Relaxed structures: P63/mmc Ti2AlN(0001) on Fm-3m ScSe(100)

12 cells of Ti2AlN(0001) on 6 of ScSe(100), with [11-20] along [01-3]; the film is strained by +1.9% and −4.8% in the plane and +1.0% along its normal. The learned potential PET-MAD placed the film on the substrate, for up to three pairs of terminations. DFT then relaxed up to 6 Å on each side of the interface, with the rest of the substrate held and the rest of the film rigid, and the same atoms of each slab alone.

The interface (24 Al, 24 N, 30 Sc, 30 Se and 48 Ti atoms), relaxed in r2SCAN+rVV10:
156
Lattice="3.8564 7.7129 0 -7.7129 7.7129 0 0 0 38.4" pbc="T T F"
Se -1.93 5.774 6.771
Se 1.927 5.774 6.771
Se -5.786 9.631 6.771
Se -1.93 9.631 6.771
Se 1.927 9.631 6.771
Se -1.93 13.487 6.771
Sc -0.002 3.846 7.127
Sc -3.858 7.703 7.127
Sc -0.002 7.703 7.127
Sc -3.858 11.559 7.127
Sc -0.002 11.559 7.127
Sc -3.858 15.416 7.127
Sc -1.929 5.774 9.553
Sc 1.928 5.774 9.553
Sc -5.785 9.631 9.553
Sc -1.929 9.631 9.553
Sc 1.928 9.631 9.553
Sc -1.929 13.487 9.553
Se -0.003 3.847 9.694
Se -3.859 7.703 9.694
Se -0.003 7.703 9.694
Se -3.859 11.56 9.694
Se -0.003 11.56 9.694
Se -3.859 15.416 9.694
Sc 0 0 12.343
Se -1.928 1.928 12.343
Sc -3.856 3.856 12.343
Sc 0 3.856 12.343
Se -5.785 5.785 12.343
Se -1.928 5.785 12.343
Se 1.928 5.785 12.343
Sc -3.856 7.713 12.343
Sc 0 7.713 12.343
Se -5.785 9.641 12.343
Se -1.928 9.641 12.343
Sc -3.856 11.569 12.343
Se -0.017 3.84 15.019
Se -7.691 7.728 15.015
Se -3.857 7.733 14.991
Se -0.021 7.712 15
Se -0.005 11.534 14.995
Se -3.836 11.566 15
Sc 1.932 5.783 15.094
Sc -5.748 5.796 15.273
Sc -1.968 5.758 15.278
Sc -1.942 9.636 15.289
Sc 1.933 9.613 15.325
Sc -5.782 9.669 15.329
Se 1.926 5.832 17.643
Sc -0.162 7.525 17.636
Sc -3.956 7.811 17.613
Sc 0.094 11.378 17.617
Sc -3.784 11.784 17.628
Sc -0.111 3.986 17.679
Sc -7.519 7.616 17.675
Se -5.586 5.718 17.995
Se -2.136 5.774 17.995
Se -1.973 9.646 18.043
Se 1.934 9.396 18.168
Se -5.755 9.884 18.205
Ti -3.849 5.756 20.177
Ti 1.936 5.795 20.151
Ti -2.218 3.209 20.314
Ti -0.912 5.77 20.297
Ti -5.458 8.325 20.305
Ti -2.532 8.326 20.275
Ti -4.187 10.877 20.349
Ti -1.307 10.932 20.29
Ti -2.925 13.479 20.293
Ti 0.653 3.184 20.376
Ti 3.207 8.346 20.377
Ti 0.369 8.383 20.353
N -5.334 6.619 21.43
N -2.436 6.628 21.423
N -3.728 4.066 21.462
N -0.826 4.075 21.511
N 0.462 6.652 21.467
N -6.937 9.192 21.506
N -4.037 9.174 21.468
N -1.146 9.224 21.459
N 1.74 9.246 21.533
N -5.653 11.784 21.458
N -2.778 11.773 21.483
N -4.382 14.342 21.477
Ti -2.33 4.942 22.636
Ti 0.592 4.948 22.637
Ti -3.927 7.48 22.617
Ti -1.048 7.503 22.644
Ti -4.262 12.641 22.643
Ti -1.358 12.643 22.633
Ti -0.711 2.365 22.69
Ti -6.812 7.486 22.655
Ti 1.856 7.498 22.663
Ti -5.525 10.055 22.682
Ti -2.644 10.062 22.659
Ti 0.239 10.086 22.66
Al -0.559 0.672 24.902
Al -2.166 3.244 24.902
Al 0.726 3.244 24.902
Al -3.773 5.814 24.902
Al -0.88 5.814 24.902
Al 2.012 5.814 24.902
Al -5.38 8.385 24.902
Al -2.487 8.385 24.902
Al 0.405 8.385 24.902
Al -4.094 10.956 24.902
Al -1.202 10.956 24.902
Al -2.809 13.527 24.902
Ti -0.686 2.376 27.122
Ti -2.293 4.947 27.122
Ti 0.6 4.947 27.122
Ti -6.792 7.518 27.122
Ti -3.899 7.518 27.122
Ti -1.007 7.518 27.122
Ti 1.885 7.518 27.122
Ti -5.506 10.089 27.122
Ti -2.614 10.089 27.122
Ti 0.278 10.089 27.122
Ti -4.221 12.66 27.122
Ti -1.329 12.66 27.122
N -3.695 4.086 28.301
N -0.802 4.086 28.301
N -5.302 6.657 28.301
N -2.409 6.657 28.301
N 0.483 6.657 28.301
N -6.908 9.228 28.301
N -4.016 9.228 28.301
N -1.124 9.228 28.301
N 1.769 9.228 28.301
N -5.623 11.799 28.301
N -2.731 11.799 28.301
N -4.337 14.37 28.301
Ti -0.597 0.653 29.482
Ti -2.203 3.224 29.482
Ti 0.689 3.224 29.482
Ti -3.81 5.795 29.482
Ti -0.918 5.795 29.482
Ti 1.974 5.795 29.482
Ti -5.417 8.366 29.482
Ti -2.525 8.366 29.482
Ti 0.368 8.366 29.482
Ti -4.132 10.936 29.482
Ti -1.239 10.936 29.482
Ti -2.846 13.507 29.482
Al -0.733 2.357 31.729
Al -2.34 4.928 31.729
Al 0.552 4.928 31.729
Al -6.839 7.499 31.729
Al -3.947 7.499 31.729
Al -1.055 7.499 31.729
Al 1.838 7.499 31.729
Al -5.554 10.07 31.729
Al -2.661 10.07 31.729
Al 0.231 10.07 31.729
Al -4.268 12.641 31.729
Al -1.376 12.641 31.729

The strained slab of P63/mmc Ti2AlN(0001) alone (24 Al, 24 N and 48 Ti atoms), relaxed in r2SCAN+rVV10:
96
Lattice="3.8564 7.7129 0 -7.7129 7.7129 0 0 0 25.6" pbc="T T F"
Ti -2.266 3.186 7.093
Ti 0.627 3.186 7.093
Ti -3.873 5.757 7.093
Ti -0.98 5.757 7.093
Ti 1.912 5.757 7.093
Ti -5.479 8.328 7.093
Ti -2.587 8.328 7.093
Ti 0.305 8.328 7.093
Ti 3.198 8.328 7.093
Ti -4.194 10.899 7.093
Ti -1.302 10.899 7.093
Ti -2.908 13.47 7.093
N -3.75 4.045 8.244
N -0.857 4.045 8.244
N -5.357 6.616 8.244
N -2.464 6.616 8.244
N 0.428 6.616 8.244
N -6.964 9.187 8.244
N -4.071 9.187 8.244
N -1.179 9.187 8.244
N 1.714 9.187 8.244
N -5.678 11.758 8.244
N -2.786 11.758 8.244
N -4.393 14.329 8.244
Ti -0.741 2.334 9.425
Ti -2.348 4.905 9.425
Ti 0.545 4.905 9.425
Ti -6.847 7.476 9.425
Ti -3.955 7.476 9.425
Ti -1.062 7.476 9.425
Ti 1.83 7.476 9.425
Ti -5.562 10.047 9.425
Ti -2.669 10.047 9.425
Ti 0.223 10.047 9.425
Ti -4.276 12.618 9.425
Ti -1.384 12.618 9.425
Al -0.595 0.646 11.676
Al -2.201 3.217 11.676
Al 0.691 3.217 11.676
Al -3.808 5.788 11.676
Al -0.916 5.788 11.676
Al 1.976 5.788 11.676
Al -5.415 8.359 11.676
Al -2.523 8.359 11.676
Al 0.369 8.359 11.676
Al -4.13 10.93 11.676
Al -1.237 10.93 11.676
Al -2.844 13.501 11.676
Ti -0.721 2.35 13.897
Ti -2.328 4.921 13.897
Ti 0.564 4.921 13.897
Ti -6.827 7.492 13.897
Ti -3.935 7.492 13.897
Ti -1.043 7.492 13.897
Ti 1.85 7.492 13.897
Ti -5.542 10.063 13.897
Ti -2.65 10.063 13.897
Ti 0.243 10.063 13.897
Ti -4.256 12.634 13.897
Ti -1.364 12.634 13.897
N -3.73 4.059 15.076
N -0.838 4.059 15.076
N -5.337 6.63 15.076
N -2.445 6.63 15.076
N 0.447 6.63 15.076
N -6.944 9.201 15.076
N -4.052 9.201 15.076
N -1.159 9.201 15.076
N 1.733 9.201 15.076
N -5.659 11.772 15.076
N -2.766 11.772 15.076
N -4.373 14.343 15.076
Ti -2.239 3.197 16.257
Ti 0.653 3.197 16.257
Ti -3.846 5.768 16.257
Ti -0.954 5.768 16.257
Ti 1.939 5.768 16.257
Ti -5.453 8.339 16.257
Ti -2.56 8.339 16.257
Ti 0.332 8.339 16.257
Ti 3.224 8.339 16.257
Ti -4.167 10.91 16.257
Ti -1.275 10.91 16.257
Ti -2.882 13.481 16.257
Al -0.769 2.331 18.503
Al -2.376 4.902 18.503
Al 0.517 4.902 18.503
Al -6.875 7.473 18.503
Al -3.983 7.473 18.503
Al -1.09 7.473 18.503
Al 1.802 7.473 18.503
Al -5.589 10.044 18.503
Al -2.697 10.044 18.503
Al 0.195 10.044 18.503
Al -4.304 12.615 18.503
Al -1.412 12.615 18.503
